Relaxed point defects in BaPt2Au3 (P6/mmm)

Each is one defect in a periodic cell, named by the atoms that it adds and removes. Nearby atoms may have rearranged, and its site needn't be the most stable one. Unless it was free, the lattice is the bulk crystal's, which may come from another functional.

One Pt vacancy (Au27Ba9Pt17), relaxed in r2SCAN:
53
Lattice="0 9.9169 0 8.5883 -4.9584 0 0 0 -13.311" pbc="T T T"
Au 4.309 -2.466 -11.099
Au 7.182 -2.465 -11.112
Au 2.843 0.006 -11.099
Au 1.406 2.494 -11.112
Au 4.279 2.493 -11.099
Au 7.153 2.459 -11.099
Au 0 4.929 -11.112
Au 5.745 4.965 -11.099
Au 1.436 7.418 -11.099
Pt 2.863 -1.653 -8.889
Ba 0 0.017 -8.873
Ba 5.74 -0.009 -8.873
Pt 2.902 1.63 -8.871
Pt 0 3.306 -8.88
Pt 5.726 3.306 -8.889
Ba 2.848 4.95 -8.873
Pt 5.686 6.589 -8.871
Pt 0 6.656 -8.871
Au 7.152 -2.482 -6.656
Au 2.864 -0.007 -6.656
Au 1.436 2.476 -6.656
Au 4.3 2.482 -6.656
Au 7.151 2.483 -6.656
Au 0 4.964 -6.656
Au 5.725 4.952 -6.656
Au 1.437 7.442 -6.656
Au 4.288 7.44 -6.656
Pt 2.863 -1.653 -4.422
Ba 0 0.017 -4.438
Ba 5.74 -0.009 -4.438
Pt 2.902 1.63 -4.44
Pt 0 3.306 -4.431
Pt 5.726 3.306 -4.422
Ba 2.848 4.95 -4.438
Pt 5.686 6.589 -4.44
Pt 0 6.656 -4.44
Au 4.309 -2.466 -2.212
Au 7.182 -2.465 -2.199
Au 2.843 0.006 -2.212
Au 1.406 2.494 -2.199
Au 4.279 2.493 -2.212
Au 7.153 2.459 -2.212
Au 0 4.929 -2.199
Au 5.745 4.965 -2.212
Au 1.436 7.418 -2.212
Pt 5.729 -3.303 0
Pt 2.863 -1.653 0
Ba 5.784 -0.034 0
Ba 0 0.068 0
Pt 2.859 1.655 0
Pt 5.726 3.306 0
Ba 2.804 4.925 0
Pt 0 6.607 0
